Relaxed surfaces of WTc2O7 (I-4m2)

Miller indices refer to the conventional cell with roughly a = 3.8 Å, c = 17.4 Å. A slab's termination, or an adsorbate's site, needn't be the most stable one. Unless it was free, the lattice is the bulk crystal's, which may come from another functional.

A (112) slab (42 O, 12 Tc and 6 W atoms, net moment 2.1 μB), relaxed in r2SCAN with the first 32 atoms held:
60
Lattice="5.4115 0 0 0 9.1265 0 0 0 31.3592" pbc="T T F"
W 2.706 2.407 11.804
O 4.059 6.967 11.804
Tc 4.059 5.225 12.345
O 2.709 0.559 12.371
O 0.012 0.085 12.538
O 4.059 3.045 13.022
O 1.353 2.57 13.169
O 2.717 5.53 13.652
Tc 1.353 0.391 13.846
O 0.003 5.056 13.82
W 0 3.209 14.387
O 1.353 7.775 14.387
Tc 1.353 6.036 14.926
O 5.408 1.365 14.966
O 2.694 0.879 15.096
O 1.353 3.852 15.605
O 4.059 3.368 15.755
O 5.4 6.341 16.263
Tc 4.059 1.184 16.433
O 2.703 5.855 16.394
W 2.706 4.011 16.972
O 4.059 8.571 16.973
O 2.709 2.164 17.54
Tc 4.059 6.829 17.513
O 0.012 1.69 17.707
O 4.059 4.65 18.19
O 1.353 4.175 18.338
O 2.717 7.135 18.821
Tc 1.353 1.995 19.014
O 0.003 6.661 18.988
O 1.353 0.253 19.555
W 0 4.813 19.556
O 2.115 7.79 7.075
O 1.111 0.906 7.943
O 5.198 3.304 8.557
Tc 1.545 7.861 8.639
O 1.288 6.08 9.086
W 0.113 1.623 9.196
O 5.37 8.801 9.68
Tc 1.094 4.392 9.77
O 2.696 8.394 9.937
O 1.294 2.201 10.448
O 4.002 1.653 10.527
O 2.659 4.211 11.09
O 5.351 4.607 11.108
Tc 4.125 8.721 11.25
Tc 1.419 7.626 20.109
O 2.646 2.613 20.251
O 5.364 3.01 20.27
O 1.296 5.567 20.832
O 4 5.019 20.911
O 5.402 7.952 21.422
Tc 3.799 2.828 21.59
O 2.664 7.546 21.68
W 2.819 5.597 22.163
O 3.994 1.14 22.273
Tc 4.251 8.485 22.72
O 2.493 3.916 22.803
O 3.817 6.314 23.416
O 4.821 8.556 24.284

A (101) slab (42 O, 12 Tc and 6 W atoms, net moment 0.1 μB), relaxed in r2SCAN with the first 20 atoms held:
60
Lattice="7.6531 0 0 -1.9134 8.9237 0 0 0 25.0439" pbc="T T F"
O 1.915 4.573 11.119
O 5.739 4.576 11.108
W 1.913 6.462 11.528
W 5.74 6.462 11.528
O 0 6.705 11.581
O 3.827 6.71 11.582
O 1.92 8.35 11.944
O 5.734 8.35 11.941
Tc 1.914 0.011 12.071
Tc 5.74 0.02 12.072
O 1.914 1.792 12.462
O 5.74 1.798 12.463
Tc 1.914 3.571 12.852
Tc 5.74 3.58 12.854
O -0.018 3.674 12.873
O 3.845 3.673 12.876
O 1.914 5.805 13.342
O 5.74 5.809 13.343
O -0.001 8.434 13.901
O 3.828 8.427 13.936
O 5.7 6.315 6.359
O 1.938 6.342 6.566
O 3.834 0.483 7.833
W 5.723 7.231 7.797
O 0 0.41 7.943
W 1.924 7.426 7.873
O -0.03 7.678 7.879
O 3.846 7.694 7.943
O 5.767 2.767 8.381
Tc 1.888 0.812 8.458
Tc 5.779 0.933 8.469
O 1.888 2.639 8.651
O 0.012 4.606 9.004
O 3.816 4.582 9.003
Tc 5.741 4.552 9.034
Tc 1.911 4.402 9.134
O 1.911 6.59 9.557
O 5.742 6.696 9.64
O 1.941 0.293 10.169
O 5.725 0.369 10.177
O 1.917 3.807 14.864
O 5.74 3.785 14.857
O 0 5.962 15.275
O 3.828 6.016 15.267
W 1.905 5.74 15.357
W 5.75 5.736 15.355
O 1.893 7.678 15.604
O 5.762 7.665 15.605
Tc 3.828 8.186 15.785
Tc 0.004 8.298 15.788
O 1.911 1.165 15.997
O 5.746 1.112 16.105
Tc 1.914 2.913 16.591
Tc 5.741 2.872 16.572
O 0.001 2.943 16.77
O 3.828 2.932 16.774
O 5.731 4.959 16.948
O 1.925 4.996 16.961
O 3.829 7.696 17.396
O -0.008 7.776 17.399

A (116) slab (42 O, 12 Tc and 6 W atoms, net moment 2.1 μB), relaxed in r2SCAN with the first 28 atoms held:
60
Lattice="5.4115 0 0 0 11.9108 0 0 0 29.2218" pbc="T T F"
O 5.4 2.789 11.971
O 2.703 2.409 12.3
Tc 1.353 8.29 12.376
O 1.353 0.261 12.458
O 4.059 11.801 12.803
Tc 4.059 3.772 12.886
O 5.408 9.654 12.962
O 2.694 9.273 13.29
W 2.706 0.998 13.621
O 1.353 6.956 13.619
O 2.717 4.615 13.931
O 0.003 4.26 14.288
O 4.059 2.102 14.441
Tc 4.059 10.128 14.362
O 1.353 1.738 14.78
Tc 1.353 5.623 14.86
O 2.709 11.491 14.934
O 0.012 11.136 15.29
W 0 2.842 15.601
O 4.059 8.795 15.603
O 5.4 6.478 15.932
Tc 1.353 0.068 16.336
O 2.703 6.097 16.26
O 1.353 3.949 16.418
O 4.059 3.579 16.764
Tc 4.059 7.46 16.846
O 5.408 1.431 16.922
O 2.694 1.051 17.25
O 1.318 4.264 6.951
Tc 1.656 4.546 8.564
O 3.815 8.022 8.832
O 3.198 5.309 8.946
O 0.403 5.524 9.38
O 1.599 2.922 9.458
W 2.912 8.898 10.073
O 0.047 0.516 10.329
Tc 4.343 6.337 10.301
O 4.031 10.27 10.497
O 1.329 9.864 10.788
Tc 1.221 1.93 10.999
O 2.658 7.328 11.035
O 0.019 7.461 11.292
O 4.12 5.059 11.585
W 5.398 11.056 11.561
O 1.414 10.692 17.637
W 2.693 4.695 17.661
O 2.725 8.29 17.93
Tc 3.926 1.91 18.223
O 5.363 8.423 18.187
O 4.035 5.887 18.434
O 1.325 5.481 18.725
O 2.753 3.324 18.893
Tc 1.637 9.414 18.921
W 0.207 6.853 19.149
O 4.305 0.918 19.764
O 3.108 10.227 19.842
O 0.493 10.442 20.276
O 1.109 7.728 20.39
Tc 4.362 11.205 20.657
O 4.023 11.487 22.271

A (114) slab (42 O, 12 Tc and 6 W atoms, net moment 0.1 μB), relaxed in r2SCAN with the first 27 atoms held:
60
Lattice="5.4117 0 0 -2.7058 10.2594 0 0 0 28.6591" pbc="T T F"
O 0.014 2.488 11.824
O 1.353 5.053 11.838
O -0.005 7.618 11.842
O 4.059 0.132 11.967
O 2.711 2.907 12.102
O -1.353 5.479 12.103
O 2.692 8.053 12.094
Tc 4.059 1.679 12.928
W 2.706 4.551 13.118
Tc -1.353 7.422 13.309
O 2.692 1.049 14.143
O 4.059 3.622 14.134
O 2.711 6.194 14.135
O -1.353 8.97 14.269
O -0.005 1.483 14.395
O 1.353 4.049 14.399
O 0.014 6.613 14.413
Tc 1.353 0.26 15.232
W 0 3.124 15.417
Tc 1.353 5.987 15.603
O 1.353 2.199 16.435
O -0.005 4.764 16.439
O 2.72 9.893 16.422
O 1.353 7.537 16.565
O 2.711 0.053 16.699
O 4.059 2.625 16.7
O 2.692 5.199 16.692
O 4.27 3.038 7.126
O 3.036 5.787 7.549
O -1.731 8.588 7.467
Tc 3.878 4.185 8.273
W 2.88 7.366 8.515
Tc -1.335 10.188 8.878
O 2.608 3.947 9.531
O 2.613 9.223 9.528
O 1.337 1.588 9.628
O 0.109 9.478 9.629
O -0.114 4.394 9.681
O -1.307 6.776 9.674
O 1.356 6.966 9.711
Tc 1.273 3.146 10.666
W 0.013 5.998 10.789
Tc 1.393 8.824 11.028
Tc 1.425 9.116 17.509
W 2.724 1.704 17.737
Tc 3.918 4.484 17.844
O -1.512 6.176 18.719
O 4.043 0.695 18.8
O 1.377 0.893 18.838
O 0.042 8.462 18.839
O 2.492 3.271 18.905
O -0.185 3.799 19.054
O 2.636 8.711 19.058
Tc -1.261 7.643 19.717
W 0.174 0.341 20.011
Tc 1.096 3.516 20.291
O 0.169 1.897 20.98
O -1.653 9.483 21.05
O -0.808 6.998 21.188
O 1.503 4.692 21.397

A (103) slab (56 O, 16 Tc and 8 W atoms, net moment 0.8 μB), relaxed in r2SCAN with the first 34 atoms held:
80
Lattice="7.6531 0 0 1.9131 10.4364 0 0 0 28.3177" pbc="T T F"
W 3.827 10.35 11.634
W 7.653 10.35 11.634
O 3.827 0.121 11.771
O 7.654 0.125 11.773
Tc 3.827 7.184 11.84
Tc 7.653 7.176 11.835
O 1.932 7.263 11.894
O 5.722 7.265 11.891
O 1.908 1.529 12.695
O 5.746 1.527 12.698
Tc 3.827 2.027 13.026
Tc 7.654 2.035 13.031
O 3.827 9.09 13.095
O 7.653 9.086 13.093
O 3.829 6.628 13.772
O 7.652 6.635 13.762
O 3.827 3.551 14.029
O 7.654 3.556 14.032
O 3.826 0.905 14.556
O 7.655 0.885 14.586
W 3.827 8.246 14.83
W 7.654 8.245 14.83
Tc 3.827 5.072 15.031
Tc 7.654 5.079 15.036
O 1.914 8.453 14.967
O 5.74 8.457 14.969
O 1.896 5.16 15.087
O 5.758 5.159 15.09
O 3.833 9.859 15.894
O 7.647 9.86 15.891
Tc 1.914 10.359 16.222
Tc 5.74 10.367 16.227
O 3.827 6.982 16.288
O 7.654 6.985 16.291
O 5.744 0.748 6.945
O 1.919 0.498 7.416
O 3.827 7.777 7.595
W 5.733 1.884 8.359
O 7.658 2.348 8.445
O 3.815 2.352 8.433
O 7.688 5.075 8.353
Tc 3.83 9.209 8.431
W 1.905 1.942 8.518
O 1.887 9.54 8.516
O 5.77 9.535 8.519
Tc 7.656 9.924 8.576
O 5.694 3.737 9.346
O 1.975 3.746 9.42
Tc 7.634 4.153 9.777
O 1.917 0.972 10.016
O 5.733 0.961 10.013
Tc 3.859 4.051 9.955
O 3.826 8.852 10.401
O 7.658 8.844 10.495
O 3.841 5.663 10.788
O 7.635 5.591 10.968
O 3.84 2.924 11.341
O 7.638 2.986 11.257
O 3.839 4.494 16.963
O 7.64 4.488 16.969
O 3.819 1.438 17.268
O 7.66 1.428 17.275
O 1.912 9.216 17.748
O 5.754 9.212 17.739
W 3.808 6.093 18.147
W 7.665 6.084 18.149
O 1.91 6.288 18.1
Tc 3.827 2.996 18.224
Tc 7.652 2.987 18.227
O 5.74 6.403 18.159
O 1.913 2.996 18.41
O 5.739 2.974 18.415
O 3.747 7.741 19.23
O 7.739 7.74 19.246
O 3.84 4.812 19.36
O 7.637 4.809 19.367
Tc 5.764 8.382 19.355
Tc 1.919 8.564 19.442
O 1.918 9.589 20.741
O 5.69 9.247 20.793

A (100) slab (84 O, 24 Tc and 12 W atoms, net moment 0.1 μB), relaxed in r2SCAN with the first 40 atoms held:
120
Lattice="7.6531 0 0 0 17.4324 0 0 0 24.3424" pbc="T T F"
W 0 0 11.214
W 3.826 0 11.215
O 3.828 1.933 11.208
O 7.651 1.933 11.221
O 3.828 6.281 11.197
O 7.651 6.281 11.233
O 1.913 8.969 11.215
O 5.74 8.965 11.215
O 3.844 11.151 11.213
Tc 5.74 11.247 11.215
O 7.635 11.151 11.216
Tc 1.913 11.256 11.215
O 1.913 13.077 11.215
O 5.74 13.071 11.215
Tc 1.913 14.901 11.215
Tc 5.74 14.892 11.215
O 3.832 15.5 11.213
O 7.647 15.5 11.216
O 1.913 17.184 11.215
O 5.74 17.179 11.215
O 3.826 0.249 13.128
O 0 0.253 13.128
O 1.931 2.435 13.126
O 5.721 2.435 13.129
Tc 0 2.54 13.128
Tc 3.826 2.531 13.128
O 0 4.361 13.128
O 3.826 4.355 13.128
Tc 0 6.185 13.128
Tc 3.826 6.176 13.128
O 1.919 6.784 13.126
O 5.733 6.784 13.129
O 0 8.467 13.128
O 3.826 8.463 13.128
W 1.913 8.716 13.128
W 5.74 8.716 13.128
O 1.914 10.649 13.122
O 5.738 10.649 13.134
O 1.914 14.997 13.11
O 5.738 14.997 13.146
O 3.827 1.968 6.931
O 7.647 1.962 6.931
O 3.824 15.558 7.089
O 7.65 15.562 7.084
O 3.825 11.217 7.313
O 7.652 11.219 7.309
O 1.912 13.17 7.301
O 5.737 13.17 7.301
O 1.913 17.261 7.26
O 5.738 17.254 7.262
W 3.825 0.271 7.441
W 7.651 0.268 7.443
O 1.909 9.111 7.512
O 5.742 9.109 7.508
Tc 1.911 11.295 7.468
Tc 5.738 11.295 7.466
Tc 1.911 15.018 7.505
Tc 5.737 15.018 7.51
O 0.002 6.224 7.697
O 3.824 6.257 7.688
O 1.909 2.168 9.129
Tc 3.825 2.243 9.145
O 5.742 2.167 9.13
Tc 7.651 2.257 9.162
W 1.915 8.629 9.209
W 5.738 8.628 9.205
O 0 0.066 9.295
O 3.825 0.063 9.295
Tc 3.826 5.974 9.346
O 1.91 10.649 9.313
O 5.742 10.646 9.31
O 1.909 15.105 9.294
O 5.739 15.099 9.3
O 3.826 4.153 9.395
O 7.651 4.158 9.432
Tc 0 5.987 9.361
O 1.914 6.658 9.385
O 5.738 6.657 9.38
O 3.827 8.416 9.354
O 7.652 8.394 9.358
O 1.914 12.875 14.91
O 5.74 12.869 14.948
O 0.003 1.933 15.029
O 3.824 1.93 15.032
O 0.004 6.388 15.048
O 3.827 6.383 15.042
O 1.913 8.782 15.047
O 5.741 8.779 15.047
Tc 1.913 14.703 14.981
Tc 5.739 14.69 14.996
O 3.828 15.374 14.962
O 7.652 15.375 14.958
O 1.914 17.111 14.985
O 5.739 17.132 14.988
W 3.827 17.344 15.138
W 7.651 17.345 15.134
O 0.004 10.884 15.213
O 3.824 10.883 15.213
Tc 1.914 10.973 15.18
Tc 5.741 10.959 15.198
O 1.911 14.94 16.646
O 5.742 14.973 16.655
O 0.003 0.395 16.831
O 3.824 0.393 16.834
Tc 0.001 6.302 16.837
Tc 3.829 6.302 16.833
Tc 0.002 2.579 16.874
Tc 3.828 2.579 16.877
W 1.915 8.985 16.9
W 5.741 8.987 16.902
O 1.914 2.503 17.033
O 5.741 2.501 17.029
O 0 4.454 17.042
O 3.829 4.454 17.041
O 0 8.545 17.082
O 3.828 8.538 17.08
O 1.916 6.846 17.258
O 5.742 6.842 17.253
O 1.919 10.678 17.412
O 5.739 10.684 17.412
